Relaxed point defects in Rb2Ga2Se3 (C2/m)

Each is one defect in a periodic cell, named by the atoms that it adds and removes. Nearby atoms may have rearranged, and its site needn't be the most stable one. Unless it was free, the lattice is the bulk crystal's, which may come from another functional.

Ga in place of one Rb atom (Ga17Rb15Se24, charge -2), loosely relaxed in r2SCAN+rVV10:
56
Lattice="0 -12.3949 0 5.9648 -6.1975 -9.2654 8.378 -6.1975 9.2846" pbc="T T T"
Ga 5.641 -6.641 -8.609
Se 6.682 -17.036 -7.44
Se 7.384 -12.185 -6.769
Se 7.016 -8.273 -6.729
Ga 8.111 -14.628 -6.147
Ga 4.8 -16.648 -5.935
Ga 8.346 -10.199 -5.824
Ga 4.731 -8.334 -5.773
Rb 8.408 -18.35 -4.66
Rb 4.77 -12.415 -4.575
Ga 8.438 -14.44 -3.586
Ga 4.853 -16.481 -3.469
Ga 8.413 -10.202 -3.382
Ga 4.77 -8.308 -3.355
Se 9.353 -12.27 -2.46
Se 5.756 -6.211 -2.487
Se 2.564 -3.925 -2.467
Se 9.732 -20.75 -2.356
Se 6.111 -14.694 -2.366
Se 2.012 -12.387 -2.405
Se 6.121 -10.111 -2.351
Se 2.507 -8.466 -2.366
Se 9.773 -16.31 -2.339
Rb 10.885 -14.213 -0.094
Rb 7.225 -16.725 -0.02
Rb 3.43 -14.211 0.003
Rb 7.22 -12.429 -0.027
Rb 3.516 -10.539 0.024
Rb 10.998 -10.549 -0.032
Rb 7.23 -8.08 0.026
Rb 0.039 -4.09 0.003
Rb 10.823 -18.589 0.056
Rb 0.078 -8.11 0.072
Rb 3.606 -6.196 0.056
Se 4.761 -8.488 2.344
Se 11.9 -20.895 2.421
Se 11.853 -16.342 2.396
Se 8.279 -14.677 2.388
Se 5.067 -12.394 2.425
Se 8.347 -10.152 2.375
Se 4.646 -3.836 2.374
Se 8.638 -18.589 2.513
Se 11.967 -12.51 2.634
Ga 9.605 -16.496 3.438
Ga 6.01 -14.451 3.412
Ga 6.039 -10.291 3.364
Ga 9.635 -8.305 3.415
Rb 5.916 -6.19 4.584
Rb 9.453 -12.412 4.712
Ga 5.997 -10.347 5.806
Ga 9.565 -8.278 5.84
Ga 9.554 -16.505 5.873
Ga 6.017 -14.433 5.856
Se 7.299 -8.497 6.731
Se 7.308 -16.284 6.826
Se 6.984 -12.385 6.86

Ga in place of one Rb atom (Ga17Rb15Se24, charge -4), loosely relaxed in r2SCAN+rVV10:
56
Lattice="0 -12.3949 0 5.9648 -6.1975 -9.2654 8.378 -6.1975 9.2846" pbc="T T T"
Rb 5.982 -10.705 -9.21
Ga 6.823 -14.889 -8.214
Se 6.987 -8.287 -6.959
Se 7.198 -17.253 -6.863
Se 7.443 -12.043 -6.531
Ga 8.146 -14.531 -6.098
Ga 5.037 -16.694 -5.953
Ga 4.777 -8.245 -5.899
Ga 8.327 -10.009 -5.809
Rb 4.692 -12.491 -4.699
Rb 8.447 -18.806 -4.378
Ga 8.323 -14.513 -3.571
Ga 4.751 -16.49 -3.491
Ga 4.754 -8.254 -3.471
Ga 8.387 -10.168 -3.361
Se 2.05 -12.327 -2.549
Se 9.253 -12.328 -2.482
Se 2.519 -8.399 -2.516
Se 6.04 -14.653 -2.403
Se 6.071 -10.069 -2.396
Se 5.659 -6.183 -2.418
Se 2.516 -3.872 -2.448
Se 9.605 -16.356 -2.287
Se 9.757 -20.846 -2.149
Rb 14.074 -12.287 -0.169
Rb 3.485 -10.438 -0.059
Rb 7.077 -16.633 0.014
Rb 10.658 -14.255 0.002
Rb 3.445 -14.197 -0.049
Rb 7.04 -12.351 -0.033
Rb 3.329 -6.306 0.039
Rb 7.148 -8.024 0.079
Rb 10.962 -18.746 0.244
Rb 10.775 -10.438 0.197
Se 12.851 -20.947 1.975
Se 11.792 -16.288 2.408
Se 8.189 -14.506 2.401
Se 8.074 -10.204 2.387
Se 4.664 -8.448 2.385
Se 4.631 -3.822 2.389
Se 8.467 -18.396 2.453
Se 4.873 -12.385 2.482
Se 12.024 -12.434 2.535
Ga 9.789 -8.298 3.08
Ga 9.477 -16.405 3.394
Ga 5.913 -14.403 3.42
Ga 5.877 -10.295 3.421
Rb 5.924 -6.232 4.643
Rb 9.475 -12.277 4.68
Ga 9.409 -8.264 5.63
Ga 9.522 -16.417 5.825
Ga 5.953 -14.409 5.873
Ga 5.864 -10.321 5.885
Se 7.27 -16.222 6.819
Se 6.906 -12.364 6.812
Se 7.197 -8.548 6.987

Ga in place of one Rb atom (Ga17Rb15Se24, charge +1, atomic moments summing to 0.7 μB), relaxed in r2SCAN+rVV10:
56
Lattice="0 -12.3949 0 5.9648 -6.1975 -9.2654 8.378 -6.1975 9.2846" pbc="T T T"
Ga 6.384 -18.592 -8.194
Se 7.031 -16.341 -6.813
Se 7.028 -8.456 -6.818
Se 7.35 -12.395 -6.725
Ga 8.453 -10.361 -5.85
Ga 4.759 -16.423 -5.828
Ga 8.452 -14.429 -5.849
Ga 4.757 -8.375 -5.831
Rb 8.447 -18.602 -4.573
Rb 4.574 -12.395 -4.576
Ga 4.734 -16.516 -3.394
Ga 8.334 -14.519 -3.406
Ga 8.333 -10.275 -3.406
Ga 4.726 -8.284 -3.4
Se 9.294 -12.398 -2.575
Se 5.721 -6.205 -2.53
Se 9.689 -20.891 -2.385
Se 9.688 -16.304 -2.393
Se 6.071 -14.673 -2.435
Se 6.071 -10.122 -2.438
Se 2.483 -8.477 -2.425
Se 2.483 -3.928 -2.441
Se 1.883 -12.401 -2.338
Rb 10.855 -14.212 -0.071
Rb 10.861 -10.584 -0.071
Rb 10.779 -18.597 -0.045
Rb 7.176 -16.723 -0.025
Rb 3.502 -14.257 -0.033
Rb 7.201 -12.399 -0.021
Rb 3.513 -10.546 -0.034
Rb 7.176 -8.075 -0.023
Rb 3.539 -6.2 -0.018
Se 12.47 -12.395 2.337
Se 4.668 -8.472 2.343
Se 4.669 -3.93 2.339
Se 11.812 -20.88 2.372
Se 11.818 -16.313 2.356
Se 8.257 -14.678 2.377
Se 5.01 -12.401 2.424
Se 8.255 -10.122 2.377
Se 8.63 -18.594 2.455
Ga 9.567 -16.514 3.411
Ga 5.985 -14.472 3.389
Ga 5.981 -10.33 3.386
Ga 9.556 -8.28 3.408
Rb 9.654 -12.404 4.555
Rb 6.014 -6.199 4.604
Ga 5.985 -14.49 5.819
Ga 5.984 -10.314 5.815
Ga 9.508 -16.52 5.855
Ga 9.505 -8.274 5.857
Se 6.965 -12.401 6.722
Se 7.274 -16.307 6.829
Se 7.27 -8.494 6.826
Rb 8.375 -14.328 9.247
Rb 8.379 -10.473 9.24

Ga in place of one Rb atom (Ga17Rb15Se24, charge -3, atomic moments summing to 0.6 μB), relaxed in r2SCAN+rVV10:
56
Lattice="0 -12.3949 0 5.9648 -6.1975 -9.2654 8.378 -6.1975 9.2846" pbc="T T T"
Rb 5.959 -10.737 -9.232
Ga 6.825 -14.744 -8.263
Se 6.986 -8.347 -6.981
Se 7.269 -16.978 -6.684
Se 7.416 -12.17 -6.569
Ga 8.288 -14.54 -5.987
Ga 4.976 -16.612 -5.924
Ga 4.776 -8.264 -5.902
Ga 8.33 -10.091 -5.828
Rb 4.625 -12.49 -4.717
Rb 8.442 -18.903 -4.405
Ga 4.683 -16.476 -3.478
Ga 8.291 -14.516 -3.515
Ga 4.746 -8.256 -3.479
Ga 8.351 -10.221 -3.383
Se 9.249 -12.377 -2.524
Se 2.047 -12.328 -2.521
Se 2.514 -8.395 -2.532
Se 5.658 -6.166 -2.474
Se 9.567 -16.349 -2.359
Se 6.033 -14.645 -2.433
Se 6.058 -10.088 -2.414
Se 2.479 -3.866 -2.414
Se 9.739 -20.921 -2.177
Rb 14.185 -24.655 -0.061
Rb 3.497 -10.422 -0.06
Rb 7.072 -16.643 0.006
Rb 10.639 -14.264 0.004
Rb 3.481 -14.203 -0.05
Rb 7.057 -12.35 -0.027
Rb 7.138 -8.012 0.031
Rb 3.364 -6.261 -0.003
Rb 10.922 -18.749 0.202
Rb 10.78 -10.473 0.178
Se 12.863 -20.922 1.898
Se 8.481 -18.431 2.435
Se 11.776 -16.282 2.396
Se 8.174 -14.529 2.405
Se 8.079 -10.167 2.356
Se 4.655 -8.43 2.392
Se 4.618 -3.857 2.384
Se 4.884 -12.387 2.494
Se 12.086 -12.409 2.532
Ga 9.798 -8.31 3.128
Ga 9.467 -16.432 3.391
Ga 5.907 -14.429 3.429
Ga 5.902 -10.3 3.419
Rb 9.473 -12.258 4.659
Rb 5.999 -6.201 4.679
Ga 9.375 -8.249 5.671
Ga 9.522 -16.43 5.827
Ga 5.955 -14.446 5.881
Ga 5.87 -10.292 5.876
Se 6.871 -12.363 6.785
Se 7.307 -16.198 6.894
Se 7.172 -8.533 7.033

Ga in place of one Se atom (Ga17Rb16Se23, charge +1), relaxed in r2SCAN+rVV10:
56
Lattice="0 -12.3949 0 5.9648 -6.1975 -9.2654 8.378 -6.1975 9.2846" pbc="T T T"
Rb 5.959 -10.513 -9.257
Se 7.006 -8.433 -6.881
Se 7.434 -12.392 -6.754
Ga 6.823 -15.951 -6.547
Ga 4.587 -16.676 -5.863
Ga 8.623 -14.411 -5.946
Ga 8.372 -10.245 -5.847
Ga 4.743 -8.355 -5.842
Rb 8.417 -18.707 -4.572
Rb 4.743 -12.383 -4.622
Ga 8.359 -14.524 -3.464
Ga 4.716 -16.548 -3.409
Ga 8.342 -10.31 -3.416
Ga 4.76 -8.313 -3.41
Se 9.678 -16.353 -2.451
Se 6.103 -14.715 -2.467
Se 9.295 -12.426 -2.538
Se 5.742 -6.222 -2.52
Se 9.714 -20.921 -2.358
Se 2.134 -12.376 -2.442
Se 6.105 -10.129 -2.378
Se 2.519 -8.474 -2.367
Se 2.491 -3.909 -2.351
Rb 10.739 -18.622 0.019
Rb 7.159 -16.739 0
Rb 10.701 -14.335 -0.028
Rb 3.613 -14.235 -0.006
Rb 7.186 -12.425 0.005
Rb 14.242 -12.421 -0.003
Rb 10.763 -10.592 -0.001
Rb 3.677 -10.467 0.006
Rb 7.259 -8.058 -0.034
Rb 3.624 -6.17 -0.003
Se 11.842 -20.913 2.409
Se 11.819 -16.362 2.385
Se 8.235 -14.683 2.402
Se 8.309 -10.132 2.386
Se 4.866 -8.382 2.382
Se 4.649 -3.894 2.39
Se 8.611 -18.59 2.518
Se 12.056 -12.518 2.499
Se 5.028 -12.352 2.504
Ga 9.574 -16.504 3.439
Ga 5.991 -14.476 3.424
Ga 6.082 -10.297 3.42
Ga 9.574 -8.276 3.445
Rb 9.521 -12.405 4.687
Rb 6.023 -6.115 4.677
Ga 5.988 -10.29 5.843
Ga 9.567 -16.493 5.877
Ga 5.982 -14.488 5.859
Ga 9.56 -8.27 5.885
Se 6.905 -12.386 6.796
Se 7.325 -16.288 6.923
Se 7.294 -8.466 6.892
Rb 8.397 -14.174 9.188

Ga in place of one Se atom (Ga17Rb16Se23, charge +3), loosely relaxed in r2SCAN+rVV10:
56
Lattice="0 -12.3949 0 5.9648 -6.1975 -9.2654 8.378 -6.1975 9.2846" pbc="T T T"
Se 7.122 -16.319 -6.861
Se 7.124 -8.475 -6.859
Se 7.477 -12.395 -6.822
Ga 4.936 -16.312 -5.911
Ga 4.939 -8.494 -5.91
Ga 8.448 -14.435 -5.839
Ga 8.452 -10.358 -5.84
Rb 8.357 -18.596 -4.554
Rb 4.843 -12.398 -4.647
Ga 4.451 -6.206 -3.803
Ga 4.757 -15.984 -3.477
Ga 4.76 -8.814 -3.476
Ga 8.474 -14.45 -3.406
Ga 8.477 -10.348 -3.409
Se 2.147 -12.392 -2.458
Se 2.584 -8.426 -2.516
Se 2.577 -3.953 -2.525
Se 9.388 -12.4 -2.416
Se 9.682 -20.888 -2.343
Se 9.683 -16.305 -2.347
Se 6.194 -14.583 -2.284
Se 6.198 -10.214 -2.288
Rb 10.746 -18.597 0.035
Rb 3.598 -14.258 0.005
Rb 3.6 -10.529 0.004
Rb 0.053 -8.048 -0.002
Rb 3.763 -6.193 -0.033
Rb 0.056 -4.353 -0.007
Rb 7.211 -16.739 0.055
Rb 10.782 -14.257 0.071
Rb 7.252 -12.396 0.134
Rb 14.268 -12.396 0.086
Rb 10.785 -10.535 0.073
Rb 7.204 -8.042 0.051
Se 11.846 -20.833 2.439
Se 11.847 -16.357 2.427
Se 8.253 -14.702 2.406
Se 8.248 -10.082 2.401
Se 4.695 -8.473 2.389
Se 4.697 -3.92 2.385
Se 8.634 -18.587 2.526
Se 5.024 -12.394 2.545
Se 12.235 -12.401 3.012
Ga 9.549 -8.286 3.45
Ga 9.554 -16.499 3.453
Ga 5.991 -14.49 3.454
Ga 5.988 -10.3 3.455
Rb 9.211 -12.388 4.627
Rb 6.007 -6.198 4.666
Ga 9.478 -16.561 5.871
Ga 5.975 -14.483 5.893
Ga 5.976 -10.314 5.894
Ga 9.47 -8.217 5.867
Se 6.883 -12.4 6.875
Se 7.305 -16.308 6.951
Se 7.302 -8.482 6.955

Ga in place of one Se atom (Ga17Rb16Se23, charge -3), relaxed in r2SCAN+rVV10:
56
Lattice="0 -12.3949 0 5.9648 -6.1975 -9.2654 8.378 -6.1975 9.2846" pbc="T T T"
Rb 5.96 -14.278 -9.177
Rb 5.928 -10.528 -9.195
Ga 7.238 -16.658 -7.19
Se 7.005 -8.429 -6.863
Se 7.449 -12.349 -6.705
Ga 5.132 -16.617 -6.034
Ga 8.283 -14.823 -6.048
Ga 4.744 -8.285 -5.858
Ga 8.329 -10.272 -5.844
Rb 8.353 -18.642 -4.566
Rb 4.822 -12.476 -4.632
Ga 4.707 -16.493 -3.561
Ga 8.361 -14.463 -3.564
Ga 8.43 -10.269 -3.396
Ga 4.793 -8.288 -3.424
Se 2.127 -12.391 -2.519
Se 6.099 -14.694 -2.383
Se 9.34 -12.325 -2.392
Se 6.144 -10.124 -2.407
Se 2.518 -8.467 -2.419
Se 5.687 -6.225 -2.431
Se 9.739 -20.836 -2.297
Se 9.685 -16.352 -2.342
Se 2.433 -3.878 -2.277
Rb 3.744 -10.49 -0.068
Rb 7.141 -16.706 -0.015
Rb 10.712 -14.297 0.033
Rb 3.52 -14.165 0.034
Rb 14.221 -12.494 -0.044
Rb 7.139 -12.415 -0.005
Rb 7.21 -8.079 0.012
Rb 10.762 -18.601 0.088
Rb 10.858 -10.514 0.088
Rb 3.536 -6.243 0.057
Se 11.816 -16.377 2.435
Se 8.246 -14.628 2.424
Se 8.271 -10.149 2.386
Se 4.784 -8.445 2.402
Se 4.652 -3.86 2.385
Se 11.798 -20.871 2.458
Se 8.515 -18.536 2.525
Se 12.084 -12.486 2.534
Se 5.029 -12.386 2.523
Ga 9.549 -16.493 3.436
Ga 5.985 -14.454 3.438
Ga 6.02 -10.276 3.418
Ga 9.582 -8.265 3.412
Rb 5.878 -6.196 4.649
Rb 9.585 -12.305 4.699
Ga 9.565 -16.494 5.864
Ga 5.992 -14.464 5.879
Ga 5.934 -10.338 5.863
Ga 9.499 -8.315 5.866
Se 6.962 -12.4 6.833
Se 7.304 -16.318 6.858
Se 7.23 -8.489 6.902

Ga in place of one Se atom (Ga17Rb16Se23, charge +2, atomic moments summing to 0.6 μB), relaxed in r2SCAN+rVV10:
56
Lattice="0 -12.3949 0 5.9648 -6.1975 -9.2654 8.378 -6.1975 9.2846" pbc="T T T"
Se 7.09 -16.27 -6.862
Se 7.096 -8.527 -6.867
Se 7.458 -12.396 -6.83
Se 4.035 -6.203 -6.09
Ga 4.905 -16.153 -5.844
Ga 8.434 -14.428 -5.844
Ga 8.441 -10.366 -5.847
Ga 4.914 -8.65 -5.85
Rb 8.352 -18.601 -4.605
Rb 4.764 -12.398 -4.646
Ga 4.839 -6.205 -3.715
Ga 4.767 -16.07 -3.402
Ga 8.424 -14.44 -3.407
Ga 8.436 -10.36 -3.411
Ga 4.794 -8.731 -3.41
Se 2.564 -8.494 -2.454
Se 9.665 -20.887 -2.369
Se 9.662 -16.308 -2.376
Se 2.105 -12.392 -2.422
Se 9.394 -12.402 -2.436
Se 2.541 -3.882 -2.449
Se 6.182 -14.536 -2.268
Se 6.195 -10.268 -2.273
Rb 3.728 -6.19 -0.074
Rb 10.696 -18.598 -0.035
Rb 7.193 -16.715 0.032
Rb 3.594 -14.237 0.025
Rb 10.768 -14.248 0.041
Rb 3.594 -10.544 0.022
Rb 10.773 -10.55 0.045
Rb 7.186 -8.07 0.027
Rb 0.038 -8.042 -0.035
Rb 0.037 -4.359 -0.04
Rb 7.268 -12.398 0.137
Rb 14.237 -12.398 0.144
Se 11.793 -20.8 2.33
Se 11.797 -16.389 2.318
Se 8.265 -14.687 2.417
Se 8.261 -10.096 2.412
Se 4.69 -8.463 2.383
Se 4.695 -3.929 2.376
Se 8.593 -18.586 2.493
Se 5.031 -12.392 2.539
Ga 9.555 -16.523 3.442
Ga 5.998 -14.496 3.44
Ga 5.996 -10.29 3.441
Ga 9.546 -8.258 3.443
Rb 9.365 -12.388 4.667
Rb 6.002 -6.195 4.651
Ga 9.515 -16.547 5.876
Ga 5.965 -14.494 5.873
Ga 5.964 -10.299 5.874
Ga 9.499 -8.231 5.876
Se 6.886 -12.398 6.822
Se 7.299 -16.314 6.921
Se 7.287 -8.472 6.927

Ga in place of one Se atom (Ga17Rb16Se23, charge -2, atomic moments summing to 0.5 μB), relaxed in r2SCAN+rVV10:
56
Lattice="0 -12.3949 0 5.9648 -6.1975 -9.2654 8.378 -6.1975 9.2846" pbc="T T T"
Rb 5.973 -14.284 -9.184
Rb 5.948 -10.529 -9.219
Ga 7.197 -16.592 -7.155
Se 7.006 -8.46 -6.845
Se 7.441 -12.363 -6.726
Ga 5.01 -16.562 -6.012
Ga 8.303 -14.714 -6.013
Ga 4.735 -8.293 -5.85
Ga 8.356 -10.288 -5.838
Rb 8.348 -18.613 -4.583
Rb 4.813 -12.469 -4.623
Ga 4.714 -16.502 -3.531
Ga 8.369 -14.475 -3.527
Ga 8.417 -10.294 -3.4
Ga 4.777 -8.289 -3.417
Se 2.116 -12.387 -2.512
Se 5.7 -6.222 -2.457
Se 9.69 -16.352 -2.355
Se 6.107 -14.707 -2.389
Se 9.332 -12.359 -2.42
Se 6.141 -10.123 -2.415
Se 2.51 -8.468 -2.39
Se 9.724 -20.849 -2.332
Se 2.465 -3.887 -2.309
Rb 3.755 -10.491 -0.065
Rb 7.149 -16.723 -0.005
Rb 10.716 -14.301 0.027
Rb 3.524 -14.173 0.031
Rb 14.217 -12.507 -0.037
Rb 7.14 -12.425 -0.004
Rb 7.208 -8.076 0.003
Rb 3.569 -6.211 0.037
Rb 10.76 -18.609 0.065
Rb 10.813 -10.535 0.061
Se 11.797 -20.869 2.438
Se 11.819 -16.374 2.431
Se 8.243 -14.652 2.423
Se 8.267 -10.145 2.396
Se 4.785 -8.418 2.411
Se 4.656 -3.872 2.38
Se 8.553 -18.57 2.525
Se 12.081 -12.478 2.532
Se 5.026 -12.377 2.525
Ga 9.558 -16.504 3.442
Ga 5.985 -14.46 3.435
Ga 6.012 -10.268 3.421
Ga 9.578 -8.284 3.428
Rb 9.576 -12.335 4.7
Rb 5.916 -6.172 4.659
Ga 9.556 -16.486 5.873
Ga 5.991 -14.474 5.874
Ga 5.948 -10.332 5.864
Ga 9.524 -8.31 5.872
Se 6.956 -12.404 6.824
Se 7.305 -16.307 6.893
Se 7.256 -8.489 6.891

Se in place of one Rb atom (Ga16Rb15Se25, charge +1), relaxed in r2SCAN+rVV10:
56
Lattice="0 -12.3949 0 5.9648 -6.1975 -9.2654 8.378 -6.1975 9.2846" pbc="T T T"
Se 6.704 -15.933 -7.155
Se 7.073 -8.501 -7.008
Se 7.407 -12.313 -6.698
Ga 8.379 -14.369 -5.878
Ga 4.869 -8.298 -5.907
Ga 4.603 -16.499 -5.822
Ga 8.409 -10.246 -5.849
Rb 8.244 -18.57 -4.691
Rb 4.785 -12.376 -4.612
Ga 4.916 -8.308 -3.498
Ga 4.789 -16.517 -3.376
Ga 8.325 -14.561 -3.399
Ga 8.373 -10.288 -3.427
Se 9.319 -12.436 -2.567
Se 2.687 -8.485 -2.58
Se 2.158 -12.416 -2.486
Se 5.717 -6.192 -2.454
Se 9.711 -20.853 -2.38
Se 9.646 -16.37 -2.41
Se 6.097 -14.672 -2.399
Se 6.16 -10.115 -2.373
Se 2.514 -3.92 -2.43
Rb 3.335 -6.352 -0.097
Rb 7.177 -16.75 0.005
Rb 3.632 -14.303 -0.007
Rb 10.708 -14.3 0.013
Rb 7.172 -12.364 0.01
Rb 3.48 -10.464 -0.01
Rb 10.865 -10.458 0.032
Rb 7.173 -8.021 0.007
Rb 0.001 -4.597 -0.004
Rb 11.011 -18.749 0.118
Se 11.831 -16.308 2.431
Se 8.252 -14.672 2.418
Se 8.187 -10.114 2.388
Se 4.633 -8.463 2.405
Se 4.699 -3.974 2.406
Se 8.618 -18.582 2.47
Se 12.191 -12.415 2.5
Se 11.658 -20.877 2.607
Se 5.023 -12.432 2.582
Ga 9.561 -16.518 3.394
Ga 6.018 -14.566 3.407
Ga 5.975 -10.293 3.444
Ga 9.425 -8.299 3.511
Rb 9.563 -12.383 4.625
Rb 6.088 -6.176 4.699
Ga 9.747 -16.496 5.837
Ga 5.954 -14.369 5.881
Ga 5.942 -10.251 5.865
Ga 9.479 -8.294 5.922
Se 6.94 -12.323 6.714
Se 7.273 -8.5 7.02
Se 7.623 -15.948 7.152
Se 8.359 -14.799 9.258
Rb 8.376 -6.233 9.279

Se in place of one Rb atom (Ga16Rb15Se25, charge +3, atomic moments summing to 1.3 μB), loosely relaxed in r2SCAN+rVV10:
56
Lattice="0 -12.3949 0 5.9648 -6.1975 -9.2654 8.378 -6.1975 9.2846" pbc="T T T"
Rb 5.961 -10.554 -9.203
Se 7.061 -16.276 -6.873
Se 7.043 -8.453 -6.813
Se 7.242 -12.406 -6.554
Ga 8.327 -10.319 -5.89
Ga 4.765 -8.257 -5.882
Ga 8.394 -14.468 -5.831
Ga 4.96 -16.584 -5.711
Rb 8.382 -18.556 -4.599
Se 4.112 -12.785 -4.646
Ga 8.371 -14.495 -3.383
Ga 8.328 -10.333 -3.369
Ga 4.751 -8.288 -3.441
Ga 4.812 -16.543 -3.291
Se 2.394 -12.488 -2.971
Se 6.011 -10.235 -2.611
Se 9.33 -12.383 -2.525
Se 9.69 -20.897 -2.443
Se 9.725 -16.294 -2.383
Se 6.114 -14.67 -2.407
Se 2.526 -8.492 -2.389
Se 5.721 -6.254 -2.43
Se 2.528 -3.984 -2.376
Rb 0.204 -12.399 -0.068
Rb 7.132 -8.156 -0.076
Rb 10.737 -18.547 -0.023
Rb 7.145 -16.748 -0.006
Rb 3.623 -14.263 -0.003
Rb 10.749 -14.197 0.01
Rb 7.169 -12.381 -0.038
Rb 3.658 -10.549 -0.026
Rb 10.843 -10.415 0.02
Rb 0.031 -8.016 -0.003
Rb 3.518 -6.215 0.115
Se 8.21 -14.65 2.335
Se 8.283 -10.12 2.338
Se 11.828 -16.268 2.385
Se 4.664 -8.465 2.406
Se 8.585 -18.574 2.473
Se 5.046 -12.376 2.51
Se 12.275 -12.29 2.453
Se 4.622 -3.93 2.452
Se 11.9 -20.593 2.947
Ga 9.566 -16.453 3.303
Ga 5.989 -14.475 3.402
Ga 6.011 -10.293 3.427
Ga 9.348 -8.254 3.462
Rb 9.591 -12.42 4.593
Rb 6.004 -6.206 4.659
Ga 9.56 -16.327 5.717
Ga 6.006 -14.492 5.843
Ga 6.006 -10.298 5.864
Ga 9.492 -8.516 5.851
Se 6.957 -12.407 6.775
Se 7.395 -16.335 6.874
Se 7.341 -8.466 6.968

Se in place of one Rb atom (Ga16Rb15Se25, charge -1), relaxed in r2SCAN+rVV10:
56
Lattice="0 -12.3949 0 5.9648 -6.1975 -9.2654 8.378 -6.1975 9.2846" pbc="T T T"
Rb 5.967 -6.341 -9.253
Se 7.112 -8.514 -6.962
Se 6.909 -16.078 -6.828
Se 7.397 -12.322 -6.646
Ga 4.895 -8.287 -5.895
Ga 8.371 -14.374 -5.774
Ga 8.429 -10.281 -5.81
Ga 4.723 -16.481 -5.748
Rb 8.267 -18.544 -4.65
Rb 4.763 -12.365 -4.589
Ga 4.87 -8.304 -3.48
Ga 8.415 -10.246 -3.378
Ga 4.756 -16.5 -3.332
Ga 8.393 -14.469 -3.347
Se 2.621 -8.477 -2.606
Se 2.096 -12.384 -2.517
Se 9.383 -12.351 -2.448
Se 6.152 -10.108 -2.373
Se 5.685 -6.204 -2.403
Se 2.473 -3.885 -2.362
Se 9.721 -20.797 -2.347
Se 9.671 -16.335 -2.342
Se 6.115 -14.647 -2.347
Rb 3.245 -6.386 -0.094
Rb 7.18 -16.76 0.005
Rb 3.628 -14.235 -0.032
Rb 10.721 -14.244 0.048
Rb 7.172 -12.332 0.007
Rb 3.287 -10.411 0.013
Rb 11.009 -10.431 0.016
Rb 7.166 -8.04 0.014
Rb 0.004 -4.613 -0.005
Rb 11.123 -18.81 0.119
Se 8.668 -18.595 2.421
Se 11.879 -16.29 2.375
Se 8.233 -14.645 2.371
Se 8.193 -10.105 2.391
Se 4.617 -8.401 2.368
Se 4.679 -3.938 2.355
Se 12.245 -12.392 2.545
Se 4.959 -12.34 2.46
Se 11.733 -20.886 2.623
Ga 9.596 -16.499 3.344
Ga 5.948 -14.461 3.355
Ga 5.928 -10.239 3.392
Ga 9.488 -8.305 3.495
Rb 9.581 -12.353 4.61
Rb 6.071 -6.161 4.654
Ga 9.653 -16.473 5.758
Ga 5.948 -14.332 5.783
Ga 5.916 -10.261 5.824
Ga 9.456 -8.279 5.91
Se 6.944 -12.307 6.658
Se 7.435 -16.059 6.82
Se 7.24 -8.5 6.982
Se 8.315 -15.502 9.186

Se in place of one Rb atom (Ga16Rb15Se25, charge -3), relaxed in r2SCAN+rVV10:
56
Lattice="0 -12.3949 0 5.9648 -6.1975 -9.2654 8.378 -6.1975 9.2846" pbc="T T T"
Se 5.98 -14.418 -9.246
Se 7.098 -8.533 -7.004
Se 7.37 -12.351 -6.585
Se 7.144 -16.47 -6.389
Ga 4.91 -8.292 -5.926
Ga 8.352 -14.437 -5.776
Ga 8.416 -10.305 -5.794
Ga 4.81 -16.515 -5.719
Rb 4.72 -12.325 -4.562
Rb 8.375 -18.854 -4.495
Ga 4.791 -8.331 -3.501
Ga 4.729 -16.527 -3.315
Ga 8.425 -14.458 -3.348
Ga 8.427 -10.232 -3.35
Se 2.525 -8.508 -2.654
Se 2.064 -12.392 -2.489
Se 9.402 -12.331 -2.414
Se 6.125 -10.106 -2.368
Se 5.611 -6.247 -2.361
Se 9.77 -20.835 -2.257
Se 9.666 -16.358 -2.338
Se 6.118 -14.66 -2.349
Se 2.457 -3.89 -2.337
Rb 3.035 -6.47 -0.12
Rb 7.169 -16.793 0.007
Rb 3.574 -14.217 -0.025
Rb 10.759 -14.223 0.041
Rb 7.172 -12.323 0.004
Rb 0 -11.754 -0.002
Rb 3.1 -10.266 0.047
Rb 11.246 -10.266 -0.019
Rb 7.176 -8.059 0.006
Rb 11.323 -18.868 0.123
Se 11.887 -16.287 2.344
Se 4.584 -8.427 2.279
Se 4.666 -3.954 2.342
Se 8.744 -18.642 2.367
Se 8.221 -14.662 2.362
Se 4.942 -12.316 2.421
Se 8.216 -10.109 2.382
Se 12.277 -12.39 2.501
Se 11.82 -20.89 2.678
Ga 9.618 -16.528 3.323
Ga 5.911 -14.453 3.349
Ga 5.917 -10.222 3.362
Ga 9.551 -8.334 3.518
Rb 5.988 -6.422 4.512
Rb 9.628 -12.336 4.579
Ga 9.536 -16.519 5.728
Ga 5.983 -14.427 5.776
Ga 5.911 -10.273 5.804
Ga 9.427 -8.29 5.941
Se 7.212 -16.436 6.423
Se 6.955 -12.326 6.558
Se 7.236 -8.515 7.025
Rb 8.377 -10.904 9.273
